Relaxed structures: Mg(OH)2 on WS2

In the stack, the two sheets are strained by up to about 3% to share a cell.

The stack (H14Mg7O14S14W7), relaxed in r2SCAN+rVV10:
56
Lattice="8.3242 0 0 4.1621 7.209 0 0 0 23.5548" pbc="T T F"
S 3.568 0.687 6.99
S 8.919 1.716 6.99
S 5.945 2.746 6.99
S 2.973 3.776 6.99
S 8.324 4.806 6.991
S 5.351 5.836 6.99
S 10.703 6.866 6.99
W -0.001 0 8.562
W 5.351 1.03 8.563
W 2.378 2.06 8.563
W 7.729 3.09 8.563
W 4.757 4.119 8.563
W 10.108 5.149 8.563
W 7.135 6.18 8.563
S 3.567 0.688 10.137
S 8.917 1.716 10.135
S 5.946 2.746 10.138
S 2.974 3.775 10.137
S 8.325 4.807 10.139
S 5.352 5.836 10.131
S 10.702 6.865 10.135
H 6.85 0.512 12.569
H 1.498 1.543 12.569
H 4.473 2.573 12.567
H 7.445 3.603 12.567
H 10.418 4.632 12.568
H 5.067 5.663 12.571
H 8.039 6.693 12.568
O 6.851 0.516 13.53
O 1.502 1.543 13.53
O 4.471 2.573 13.528
O 7.445 3.603 13.528
O 10.416 4.634 13.529
O 5.066 5.662 13.532
O 8.04 6.691 13.528
Mg 0.312 0.164 14.568
Mg 3.281 1.197 14.559
Mg 6.262 2.233 14.56
Mg 9.233 3.259 14.564
Mg 3.875 4.288 14.56
Mg 6.851 5.32 14.561
Mg 9.819 6.353 14.565
O 5.066 0.857 15.592
O 8.041 1.887 15.593
O 2.689 2.916 15.592
O 5.661 3.946 15.592
O 8.634 4.976 15.592
O 11.606 6.005 15.593
O 6.256 7.035 15.593
H 5.067 0.857 16.552
H 8.04 1.887 16.553
H 2.688 2.916 16.552
H 5.661 3.946 16.552
H 8.634 4.976 16.552
H 11.607 6.006 16.553
H 6.256 7.036 16.553
